Relaxed structures: CaSi on GaP(001)

The contact is strained to fit the semiconductor's face, in one or more orientations, and the learned potential PET-MAD chose the terminations. DFT then relaxed each cell, with the semiconductor's middle held.

A periodic cell with two interfaces (Ca33Ga48P54Si24), relaxed in r2SCAN:
159
Lattice="7.7075 0 0 0 11.5612 0 1.9276 0.303 38.5352" pbc="T T T"
P 3.854 1.927 0.681
P 7.707 1.927 0.681
P 3.854 5.781 0.681
P 7.707 5.781 0.681
P 3.854 9.634 0.681
P 7.707 9.634 0.681
Ga 1.927 1.927 2.044
Ga 5.781 1.927 2.044
Ga 1.927 5.781 2.044
Ga 5.781 5.781 2.044
Ga 1.927 9.634 2.044
Ga 5.781 9.634 2.044
P 1.927 3.854 3.406
P 5.781 3.854 3.406
P 1.927 7.707 3.406
P 5.781 7.707 3.406
P 1.927 11.561 3.406
P 5.781 11.561 3.406
Ga 3.854 3.854 4.769
Ga 7.707 3.854 4.769
Ga 3.854 7.707 4.769
Ga 7.707 7.707 4.769
Ga 3.854 11.561 4.769
Ga 7.707 11.561 4.769
P 3.854 1.927 6.142
P 7.706 1.927 6.142
P 3.877 5.762 6.123
P 7.684 5.762 6.123
P 3.876 9.656 6.127
P 7.684 9.656 6.127
Ga 1.926 5.671 7.432
Ga 1.926 9.753 7.438
Ga 1.926 1.93 7.521
Ga 5.78 1.93 7.529
Ga 5.78 5.759 7.542
Ga 5.78 9.664 7.548
P 1.926 7.711 8.574
P 1.926 3.83 8.911
P 5.78 3.836 8.921
P 5.78 7.71 8.854
P 1.926 11.598 8.92
P 5.78 11.591 8.929
Ga 3.613 7.696 10.079
Ga 7.947 7.696 10.079
Ga 3.852 3.824 10.315
Ga 7.708 3.824 10.315
Ga 3.851 11.603 10.327
Ga 7.709 11.603 10.327
P 3.751 5.861 11.618
P 7.809 5.861 11.618
P 3.756 9.551 11.604
P 7.805 9.551 11.604
Ca 5.78 7.699 11.722
P 3.853 1.94 11.86
P 7.707 1.94 11.861
Ca 5.78 4.264 12.934
Ca 5.78 11.056 12.947
Ca 1.927 4.205 12.962
Ca 1.927 11.121 12.994
Ca 3.69 7.739 14.129
Ca 7.871 7.739 14.129
Ca 3.867 1.947 14.668
Ca 7.694 1.947 14.669
Si 3.835 4.882 15.445
Si 7.727 4.883 15.445
Si 3.865 10.701 15.485
Si 7.697 10.701 15.485
Si 5.781 9.24 15.802
Si 1.927 9.295 15.937
Si 1.927 3.536 16.148
Si 5.781 3.571 16.128
Ca 1.927 6.461 17.25
Ca 5.781 6.471 17.201
Ca 1.927 0.635 17.352
Ca 5.781 0.651 17.354
Ca 3.857 9.466 18.377
Ca 7.704 9.466 18.377
Ca 3.856 3.709 18.481
Ca 7.705 3.709 18.481
Si 3.856 0.856 19.732
Si 7.706 0.856 19.732
Si 3.858 6.63 19.664
Si 7.704 6.63 19.664
Si 1.927 11.006 20.216
Si 5.781 11.002 20.208
Si 1.927 5.271 20.262
Si 5.781 5.269 20.262
Ca 1.927 8.173 21.478
Ca 5.781 8.173 21.479
Ca 1.927 2.406 21.551
Ca 5.781 2.408 21.55
Ca 3.854 11.237 22.613
Ca 7.708 11.237 22.613
Ca 3.854 5.419 22.681
Ca 7.708 5.419 22.681
Si 3.854 8.311 23.844
Si 7.708 8.311 23.844
Si 3.854 2.608 23.994
Si 7.708 2.608 23.994
Si 1.927 1.178 24.455
Si 5.781 1.178 24.453
Si 1.927 6.962 24.499
Si 5.781 6.962 24.5
Ca 1.928 9.941 25.283
Ca 5.781 9.941 25.282
Ca 1.927 4.159 25.667
Ca 5.781 4.159 25.666
Ca 3.854 1.06 26.892
Ca 7.707 1.06 26.892
Ca 3.854 7.387 26.931
Ca 7.708 7.388 26.931
P 1.929 9.927 28.068
P 5.783 9.927 28.068
P 1.928 2.98 28.37
P 5.782 2.979 28.369
P 1.929 5.367 28.367
P 5.782 5.368 28.367
Ga 3.856 9.931 29.481
Ga 7.71 9.931 29.481
Ga 3.855 2.397 29.749
Ga 7.708 2.397 29.748
Ga 3.856 5.921 29.753
Ga 7.709 5.92 29.753
P 3.855 0.306 30.929
P 7.708 0.306 30.929
P 3.855 8.005 30.938
P 7.709 8.005 30.938
P 3.855 4.158 31.237
P 7.709 4.157 31.237
Ga 1.928 0.305 32.342
Ga 5.782 0.305 32.342
Ga 1.929 8.006 32.344
Ga 5.783 8.006 32.344
Ga 1.928 4.156 32.509
Ga 5.782 4.156 32.509
P 1.928 2.23 33.766
P 5.781 2.23 33.766
P 1.928 6.084 33.766
P 5.781 6.084 33.766
P 1.928 9.937 33.766
P 5.781 9.937 33.766
Ga 3.855 2.23 35.129
Ga 7.708 2.23 35.129
Ga 3.855 6.084 35.129
Ga 7.708 6.084 35.129
Ga 3.855 9.937 35.129
Ga 7.708 9.937 35.129
P 3.854 0.303 36.491
P 7.708 0.303 36.491
P 3.854 4.157 36.491
P 7.708 4.157 36.491
P 3.854 8.01 36.491
P 7.708 8.01 36.491
Ga 1.928 0.303 37.854
Ga 5.781 0.303 37.854
Ga 1.928 4.157 37.854
Ga 5.781 4.157 37.854
Ga 1.928 8.01 37.854
Ga 5.781 8.01 37.854

A periodic cell with two interfaces (Ca28Ga32P35Si18), relaxed in r2SCAN:
113
Lattice="3.8537 3.8537 0 -7.7075 7.7075 0 -5.1479 1.4957 40.6841" pbc="T T T"
P 0 1.927 0.681
P -3.854 5.781 0.681
P 0 5.781 0.681
P -3.854 9.634 0.681
Ga -1.927 1.927 2.044
Ga -5.781 5.781 2.044
Ga -1.927 5.781 2.044
Ga -5.781 9.634 2.044
P -1.927 3.854 3.406
P 1.927 3.854 3.406
P -5.781 7.707 3.406
P -1.927 7.708 3.406
Ga -3.854 3.854 4.769
Ga 0 3.854 4.769
Ga -7.707 7.707 4.769
Ga -3.854 7.707 4.769
P 0.042 1.921 6.072
P -3.883 5.794 6.143
P 0.032 5.806 6.135
P -3.868 9.622 6.179
Ga -1.811 1.907 7.426
Ga -1.942 5.862 7.449
Ga -5.841 9.606 7.535
Ga -5.784 5.768 7.576
P -1.805 3.921 8.78
P 1.791 3.788 8.949
P -5.982 7.685 8.973
P -1.886 7.723 9.04
Ca 0.313 5.982 9.8
Ga -3.973 8.254 10.046
Ga -4.128 10.863 10.285
Ga -0.235 3.056 10.432
Ca -2.645 5.461 10.939
Ca -5.983 5.565 11.936
Ca -6.069 9.132 11.978
P -0.267 4.906 12.371
P -3.906 7.342 12.381
P -8.113 7.388 12.693
Ca -1.659 2.492 13.217
Ga -4.618 5.552 14.52
Ca -1.405 6.426 14.603
Ca -3.794 8.95 14.849
Ca -6.336 11.471 14.814
Si -8.23 9.611 16.057
Si -3.102 4.535 16.23
Si -5.652 7.043 16.292
Si -2.821 2.236 16.56
Si -7.928 7.374 16.743
Si -5.372 4.751 16.893
Ca -0.802 4.221 17.972
Ca -5.959 9.366 18.04
Ca -3.395 6.763 18.112
Ca -9.078 8.819 19.149
Ca -3.916 3.625 19.247
Ca -6.529 6.241 19.258
Si -1.951 5.603 20.508
Si -4.564 8.211 20.518
Si -7.108 10.787 20.479
Si -1.638 3.36 21.134
Si -4.194 5.967 21.126
Si -6.806 8.549 21.141
Ca -6.087 4.086 22.371
Ca -4.831 10.505 22.442
Ca 0.323 5.342 22.455
Ca -2.793 4.817 23.603
Ca -5.357 7.381 23.599
Ca -7.94 9.933 23.672
Si -4.679 2.931 24.814
Si -7.244 5.496 24.798
Si -9.85 8.02 24.95
Si -3.052 7.131 25.505
Si -0.528 4.568 25.578
Si -5.603 9.639 25.606
Ca -2.45 2.657 26.706
Ca -7.503 7.684 26.73
Ca -4.973 5.13 26.84
P -3.179 7.141 27.779
Ca -5.046 8.96 28.822
Ca -1.279 5.335 28.863
P -3.259 3.456 29.438
P -7.08 7.12 29.64
P -6.872 11.13 29.683
Ca -8.881 9.316 29.848
Ca -5.25 5.102 30.275
Ga -3.447 7.326 31.665
Ga -2.71 3.494 31.801
Ga -6.02 7.478 31.812
Ga -7.933 11.316 31.783
Ca -8.931 6.921 31.955
P -3.251 5.396 33.133
P -10.94 9.248 33.115
P -7.14 9.234 33.085
P -6.973 5.39 33.16
Ga -1.313 5.381 34.516
Ga -5.11 5.324 34.561
Ga -9.037 9.195 34.566
Ga -5.123 9.189 34.572
P -5.148 3.423 35.915
P -9.002 7.276 35.915
P -5.148 7.276 35.915
P -9.002 11.13 35.915
Ga -3.221 3.423 37.278
Ga -7.075 7.276 37.278
Ga -3.221 7.276 37.278
Ga -7.075 11.13 37.278
P -7.075 5.349 38.64
P -3.221 5.349 38.64
P -10.929 9.203 38.64
P -7.075 9.203 38.64
Ga -5.148 5.349 40.003
Ga -1.294 5.349 40.003
Ga -9.002 9.203 40.003
Ga -5.148 9.203 40.003

A periodic cell with two interfaces (Ca32Ga48P53Si24), relaxed in r2SCAN:
157
Lattice="3.8537 3.8537 0 -11.5612 11.5612 0 3.963 -4.4401 38.3212" pbc="T T T"
P 0 1.927 0.681
P -3.854 5.781 0.681
P 0 5.781 0.681
P -7.708 9.634 0.681
P -3.854 9.634 0.681
P -7.707 13.488 0.681
Ga -1.927 1.927 2.044
Ga 1.927 1.927 2.044
Ga -5.781 5.781 2.044
Ga -1.927 5.781 2.044
Ga -9.634 9.634 2.044
Ga -5.781 9.634 2.044
P -1.927 3.854 3.406
P 1.927 3.854 3.406
P -5.781 7.707 3.406
P -1.927 7.708 3.406
P -9.634 11.561 3.406
P -5.781 11.561 3.406
Ga 0 0 4.769
Ga -3.854 3.854 4.769
Ga 0 3.854 4.769
Ga -7.707 7.707 4.769
Ga -3.854 7.707 4.769
Ga -7.707 11.561 4.769
P 0.002 1.922 6.135
P -3.855 5.78 6.118
P -0.001 5.779 6.123
P -7.707 9.639 6.137
P -3.854 9.636 6.124
P -7.707 13.486 6.146
Ga -1.932 1.936 7.492
Ga 1.924 1.904 7.515
Ga -5.779 5.792 7.483
Ga -1.931 5.765 7.482
Ga -9.63 9.644 7.515
Ga -5.775 9.622 7.498
P 1.875 3.854 8.843
P -1.933 7.706 8.802
P 1.926 -0.008 8.912
P -1.949 3.853 8.856
P -5.758 7.703 8.86
P -5.725 11.555 8.853
Ga -0.098 0.066 10.208
Ga -3.912 3.88 10.19
Ga -0.034 3.863 10.238
Ga -3.803 7.683 10.205
Ga -7.613 11.484 10.211
Ga -7.665 7.689 10.251
P -3.851 5.778 11.627
P 3.837 1.902 11.688
P -0.051 1.961 11.712
P -0.09 5.84 11.674
P -7.631 9.601 11.714
P -3.76 9.564 11.7
Ca 1.904 -0.046 12.379
Ca -2.029 3.955 12.716
Ca -5.668 7.599 12.765
Ca 1.712 4.203 13.02
Ca -5.529 11.273 13.032
Ca -1.889 7.738 13.157
Ca 3.78 1.874 14.487
Si -3.842 5.864 15.214
Si -0.966 2.913 15.303
Si -6.766 8.68 15.341
Si 1.898 -0.037 15.429
Si -3.346 3.511 15.689
Si -0.501 0.559 15.785
Si -6.171 6.33 15.751
Si -9.112 9.135 15.843
Ca -1.38 5.424 16.944
Ca -4.263 8.307 16.99
Ca 1.422 2.514 17.086
Ca -7.144 11.065 17.138
Ca -1.832 2.158 18.134
Ca -4.672 5.013 18.13
Ca 1.112 -0.812 18.2
Ca -7.515 7.841 18.211
Si 0.124 4.067 19.42
Si 3.061 1.134 19.495
Si -2.741 6.955 19.451
Si -5.595 9.801 19.543
Si 0.69 1.706 19.955
Si -2.223 4.604 19.958
Si -5.074 7.456 20.038
Si -7.946 10.347 20.065
Ca 2.633 3.638 21.218
Ca -0.303 6.55 21.3
Ca -3.134 9.406 21.386
Ca -5.988 12.279 21.374
Ca -0.668 3.251 22.3
Ca 2.303 0.374 22.367
Ca -3.558 6.148 22.48
Ca -6.366 9.06 22.568
Si 1.261 5.18 23.54
Si 4.204 2.342 23.644
Si -1.58 8.046 23.78
Si -4.378 11.004 23.874
Si 1.791 2.859 23.999
Si -1.076 5.619 24.224
Si 4.834 0.056 24.3
Si -3.94 8.586 24.272
Ca -0.072 0.909 25.234
Ca -2.957 3.594 25.58
Ca 2.708 -1.368 25.84
Ca -6.003 6.998 26.391
Ca -2.435 7.094 26.646
Ca 0.413 3.681 26.738
Ca -5.662 10.93 27.118
P 1.951 1.084 27.242
P -1.647 1.751 27.384
P -4.145 5.021 27.804
P -7.472 8.963 27.955
P -3.864 8.968 28.026
Ca 3.721 3.003 28.191
Ga -2.038 5.085 29.001
Ca 0.249 6.473 29.091
Ga 5.859 1.369 29.248
Ga -5.694 8.961 29.496
Ga -2.029 9.035 29.452
Ga 1.531 1.284 29.575
Ga -0.928 1.546 29.693
P 5.904 -0.571 30.749
P 2.08 -0.637 30.819
P 2.091 3.322 30.756
P -1.907 7.043 30.769
P -5.699 7.067 30.848
P -1.778 3.431 30.878
Ga 4.013 -0.578 32.159
Ga 4.019 3.225 32.183
Ga 0.2 3.306 32.21
Ga -3.781 7.114 32.2
Ga 0.051 7.122 32.208
Ga -3.788 10.973 32.176
P 3.963 -2.513 33.552
P 0.109 1.341 33.552
P 3.963 1.341 33.552
P -3.745 5.194 33.552
P 0.109 5.194 33.552
P -3.745 9.048 33.552
Ga 2.036 1.341 34.915
Ga 5.89 1.341 34.915
Ga -1.818 5.194 34.915
Ga 2.036 5.194 34.915
Ga -5.671 9.048 34.915
Ga -1.818 9.048 34.915
P 2.036 -0.586 36.278
P 5.89 -0.586 36.278
P -1.818 3.267 36.278
P 2.036 3.267 36.278
P -5.671 7.121 36.278
P -1.818 7.121 36.278
Ga 3.963 -0.586 37.64
Ga 0.109 3.267 37.64
Ga 3.963 3.267 37.64
Ga -3.745 7.121 37.64
Ga 0.109 7.121 37.64
Ga -3.744 10.975 37.64
